Relaxed structures: F-43m SiGe(110) on P21/c SrNb2O6(010)

4 cells of SiGe(110) on 1 of SrNb2O6(010), with [1-10] along [100]; the film is strained by −0.4% and −1.8% in the plane and +0.7% along its normal. The learned potential PET-MAD placed the film on the substrate, for up to three pairs of terminations. DFT then relaxed up to 6 Å on each side of the interface, with the rest of the substrate held and the rest of the film rigid, and the same atoms of each slab alone.

The interface (Ge48H8Nb28O84Si48Sr14), relaxed in r2SCAN+rVV10:
230
Lattice="7.6884 0 0 0.068 11.0025 0 0 0 57.6" pbc="T T F"
O 0.099 0.201 7.09
O 3.734 0.201 7.095
O 5.832 9.204 7.436
O 0.255 3.302 7.537
O 3.609 3.3 7.525
O 1.987 9.255 7.978
Nb 4.014 9.541 8.087
Nb 7.737 9.536 8.092
Nb 0.029 1.71 8.307
Nb 3.827 1.713 8.305
Sr 5.801 6.055 8.314
O 5.772 1.583 8.416
Sr 1.95 4.874 8.555
O 1.931 1.407 8.897
O 4.091 7.686 8.884
O 7.527 7.682 8.88
O 4.181 10.475 9.614
O 7.539 10.477 9.613
O 4.127 5.146 9.773
O 7.457 5.14 9.781
O 4.099 2.285 10.303
O 7.466 2.269 10.312
O 1.95 6.826 10.271
Nb 3.752 7.103 10.805
Nb 7.729 7.112 10.826
O 1.949 3.935 10.893
Sr 2.001 10.733 10.869
O 5.804 7.087 10.99
Sr 5.778 0.515 11.193
Nb 0.078 3.896 11.199
Nb 4.008 3.913 11.226
O 5.802 4.04 11.818
O 0.438 8.676 11.79
O 3.497 8.668 11.807
O 0.259 5.815 12.239
O 3.66 5.803 12.239
O 0.265 0.287 12.607
O 3.586 0.286 12.601
O 3.467 3.17 13.045
O 5.842 9.581 13.033
O 0.396 3.179 13.074
O 5.764 1.617 13.644
Sr 5.804 5.926 13.631
Nb 4.077 9.429 13.636
Nb 0.148 9.415 13.676
Nb 3.679 1.573 14.022
Nb 7.609 1.587 13.982
Sr 1.952 5.076 14.027
O 1.992 9.386 14.014
O 1.915 1.422 14.624
O 4.289 7.832 14.613
O 7.36 7.824 14.584
O 4.171 10.717 15.056
O 7.491 10.716 15.051
O 4.137 5.216 15.395
O 7.457 5.214 15.4
O 4.255 2.331 15.838
O 1.949 6.923 15.827
O 7.326 2.322 15.867
O 1.958 3.885 16.437
Nb 3.713 7.074 16.429
Sr 1.986 10.578 16.424
Nb 7.643 7.088 16.469
Sr 5.77 0.425 16.82
Nb 0.114 3.914 16.775
Nb 4.043 3.928 16.815
O 5.798 7.118 16.807
O 5.808 4.079 17.417
O 0.43 8.68 17.377
O 3.501 8.671 17.406
O 0.299 5.788 17.844
O 3.62 5.787 17.85
O 0.265 0.287 18.193
O 3.586 0.286 18.188
O 3.467 3.17 18.631
O 5.842 9.581 18.62
O 0.396 3.179 18.66
O 5.764 1.617 19.23
Sr 5.804 5.926 19.217
Nb 4.077 9.429 19.222
Nb 0.148 9.415 19.262
Nb 3.679 1.573 19.608
Nb 7.609 1.587 19.568
Sr 1.952 5.076 19.613
O 1.992 9.386 19.6
O 1.915 1.422 20.211
O 4.289 7.832 20.199
O 7.36 7.824 20.17
O 4.171 10.717 20.643
O 7.491 10.716 20.637
O 4.13 5.206 20.966
O 7.455 5.196 21.032
O 4.257 2.337 21.418
O 1.939 6.901 21.433
O 7.356 2.325 21.474
O 1.956 3.852 22.027
Nb 3.733 7 21.956
Nb 7.616 7.053 22.043
Sr 1.947 10.594 21.993
Sr 5.784 0.495 22.431
Nb 0.148 3.899 22.429
O 5.787 7.05 22.41
Nb 4.037 3.911 22.455
O 3.536 8.722 22.787
O 0.288 8.723 22.876
O 5.809 4.067 23.026
O 3.617 5.74 23.417
O 0.344 5.816 23.49
O 3.461 0.32 23.782
O 0.198 0.329 24.006
O 3.486 3.062 24.176
O 5.787 9.691 24.175
O 0.289 3.097 24.311
Nb 3.999 9.245 24.63
Nb 0.076 9.449 24.752
Sr 5.913 5.849 24.885
O 1.919 9.077 24.857
O 5.686 1.536 24.979
Nb 3.839 1.504 25.14
Sr 2.109 6.245 25.319
O 4.282 7.616 25.285
Nb 0.119 1.671 25.472
O 7.085 8.084 25.916
O 2.044 1.77 26.186
O 4.068 10.583 26.241
O 0.204 10.688 26.423
Si 4.419 4.265 27.313
Si 0.434 4.524 27.45
Ge 6.41 2.822 27.579
Ge 2.339 3.053 27.726
Ge 2.346 8.282 27.675
Si 4.216 9.72 27.707
Ge 6.339 8.517 27.752
Si 0.571 9.857 27.883
Ge 4.311 5.502 29.474
Si 6.253 6.901 29.545
Ge 4.366 0.172 29.595
Si 2.433 1.572 29.631
Si 6.275 1.591 29.623
Ge 0.538 5.59 29.61
Si 2.443 7.009 29.649
Ge 0.498 0.234 29.755
Ge 6.285 8.339 31.522
Ge 2.442 2.907 31.607
Ge 6.247 2.902 31.606
Si 0.496 4.264 31.585
Si 4.35 4.302 31.558
Ge 2.488 8.355 31.601
Si 0.548 9.727 31.595
Si 4.392 9.778 31.561
Ge 0.488 0.119 33.547
Ge 4.332 0.119 33.547
Si 2.413 1.512 33.547
Si 6.258 1.512 33.547
Ge 0.522 5.621 33.547
Ge 4.366 5.621 33.547
Si 2.447 7.014 33.547
Si 6.292 7.014 33.547
Ge 2.427 2.87 35.515
Ge 6.271 2.87 35.515
Si 0.508 4.263 35.515
Si 4.353 4.263 35.515
Ge 2.461 8.371 35.515
Ge 6.305 8.371 35.515
Si 0.542 9.764 35.515
Si 4.387 9.764 35.515
Ge 0.488 0.119 37.483
Ge 4.332 0.119 37.483
Si 2.413 1.512 37.483
Si 6.258 1.512 37.483
Ge 0.522 5.621 37.483
Ge 4.366 5.621 37.483
Si 2.447 7.014 37.483
Si 6.292 7.014 37.483
Ge 2.427 2.87 39.451
Ge 6.271 2.87 39.451
Si 0.508 4.263 39.451
Si 4.353 4.263 39.451
Ge 2.461 8.371 39.451
Ge 6.305 8.371 39.451
Si 0.542 9.764 39.451
Si 4.387 9.764 39.451
Ge 0.488 0.119 41.419
Ge 4.332 0.119 41.419
Si 2.413 1.512 41.419
Si 6.258 1.512 41.419
Ge 0.522 5.621 41.419
Ge 4.366 5.621 41.419
Si 2.447 7.014 41.419
Si 6.292 7.014 41.419
Ge 2.427 2.87 43.387
Ge 6.271 2.87 43.387
Si 0.508 4.263 43.387
Si 4.353 4.263 43.387
Ge 2.461 8.371 43.387
Ge 6.305 8.371 43.387
Si 0.542 9.764 43.387
Si 4.387 9.764 43.387
Ge 0.491 0.12 45.351
Ge 4.335 0.12 45.351
Si 2.416 1.514 45.353
Si 6.26 1.514 45.353
Ge 0.525 5.621 45.351
Ge 4.369 5.621 45.351
Si 2.45 7.016 45.353
Si 6.294 7.016 45.353
Ge 2.433 2.872 47.314
Ge 6.277 2.872 47.314
Si 0.513 4.265 47.319
Si 4.357 4.265 47.319
Ge 2.467 8.374 47.314
Ge 6.311 8.374 47.314
Si 0.547 9.767 47.319
Si 4.391 9.767 47.319
Ge 0.494 0.145 49.254
Ge 4.339 0.145 49.254
Si 2.418 1.512 49.267
Si 6.263 1.512 49.267
Ge 0.528 5.646 49.254
Ge 4.373 5.646 49.254
Si 2.453 7.013 49.267
Si 6.297 7.013 49.267
H 2.416 2.405 50.464
H 6.26 2.405 50.464
H 0.533 4.736 50.493
H 4.377 4.736 50.493
H 2.45 7.906 50.464
H 6.294 7.906 50.464
H 0.567 10.238 50.493
H 4.412 10.238 50.493

The strained slab of F-43m SiGe(110) alone (Ge48H8Si48), relaxed in r2SCAN+rVV10:
104
Lattice="7.6884 0 0 0.068 11.0025 0 0 0 38.4" pbc="T T F"
Ge 2.443 2.599 7.62
Ge 6.287 2.599 7.62
Ge 2.475 8.1 7.621
Ge 6.319 8.1 7.621
Si 0.525 3.796 8.396
Si 4.369 3.797 8.396
Si 0.557 9.299 8.397
Si 4.401 9.298 8.397
Si 2.406 1.521 9.836
Si 6.25 1.521 9.836
Si 2.441 7.022 9.837
Si 6.285 7.022 9.837
Ge 0.482 0.112 9.906
Ge 4.327 0.112 9.906
Ge 0.517 5.612 9.905
Ge 4.362 5.613 9.906
Ge 2.421 2.83 11.855
Ge 6.266 2.83 11.855
Si 0.503 4.233 11.889
Si 4.347 4.233 11.889
Ge 2.456 8.332 11.855
Ge 6.3 8.332 11.855
Si 0.537 9.735 11.889
Si 4.381 9.735 11.889
Ge 0.482 0.099 13.848
Ge 4.327 0.099 13.848
Si 2.408 1.492 13.849
Si 6.252 1.492 13.849
Ge 0.516 5.601 13.848
Ge 4.361 5.601 13.848
Si 2.442 6.993 13.849
Si 6.286 6.993 13.849
Ge 2.421 2.85 15.816
Ge 6.266 2.85 15.816
Si 0.503 4.243 15.817
Si 4.347 4.243 15.817
Ge 2.455 8.351 15.816
Ge 6.3 8.351 15.816
Si 0.537 9.744 15.817
Si 4.381 9.744 15.817
Ge 0.482 0.099 17.784
Ge 4.327 0.099 17.784
Si 2.408 1.492 17.785
Si 6.252 1.492 17.785
Ge 0.516 5.601 17.784
Ge 4.361 5.601 17.784
Si 2.442 6.993 17.785
Si 6.286 6.993 17.785
Ge 2.421 2.85 19.752
Ge 6.266 2.85 19.752
Si 0.503 4.243 19.753
Si 4.347 4.243 19.753
Ge 2.455 8.351 19.752
Ge 6.3 8.351 19.752
Si 0.537 9.744 19.753
Si 4.381 9.744 19.753
Ge 0.482 0.099 21.72
Ge 4.327 0.099 21.72
Si 2.408 1.492 21.721
Si 6.252 1.492 21.721
Ge 0.516 5.601 21.72
Ge 4.361 5.601 21.72
Si 2.442 6.993 21.721
Si 6.286 6.993 21.721
Ge 2.421 2.85 23.688
Ge 6.266 2.85 23.688
Si 0.503 4.243 23.689
Si 4.347 4.243 23.689
Ge 2.455 8.351 23.688
Ge 6.3 8.351 23.688
Si 0.537 9.744 23.689
Si 4.381 9.744 23.689
Ge 0.485 0.1 25.652
Ge 4.33 0.1 25.652
Si 2.411 1.494 25.654
Si 6.255 1.494 25.654
Ge 0.519 5.601 25.652
Ge 4.364 5.601 25.652
Si 2.445 6.995 25.654
Si 6.289 6.995 25.654
Ge 2.427 2.852 27.616
Ge 6.271 2.852 27.616
Si 0.508 4.245 27.621
Si 4.352 4.245 27.621
Ge 2.461 8.354 27.616
Ge 6.305 8.354 27.616
Si 0.542 9.746 27.621
Si 4.386 9.746 27.621
Ge 0.489 0.125 29.555
Ge 4.333 0.125 29.555
Si 2.413 1.492 29.568
Si 6.257 1.492 29.568
Ge 0.523 5.626 29.555
Ge 4.367 5.626 29.555
Si 2.447 6.993 29.568
Si 6.291 6.993 29.568
H 2.411 2.384 30.766
H 6.255 2.384 30.766
H 0.528 4.716 30.794
H 4.372 4.716 30.794
H 2.445 7.886 30.766
H 6.289 7.886 30.766
H 0.562 10.217 30.794
H 4.406 10.217 30.794
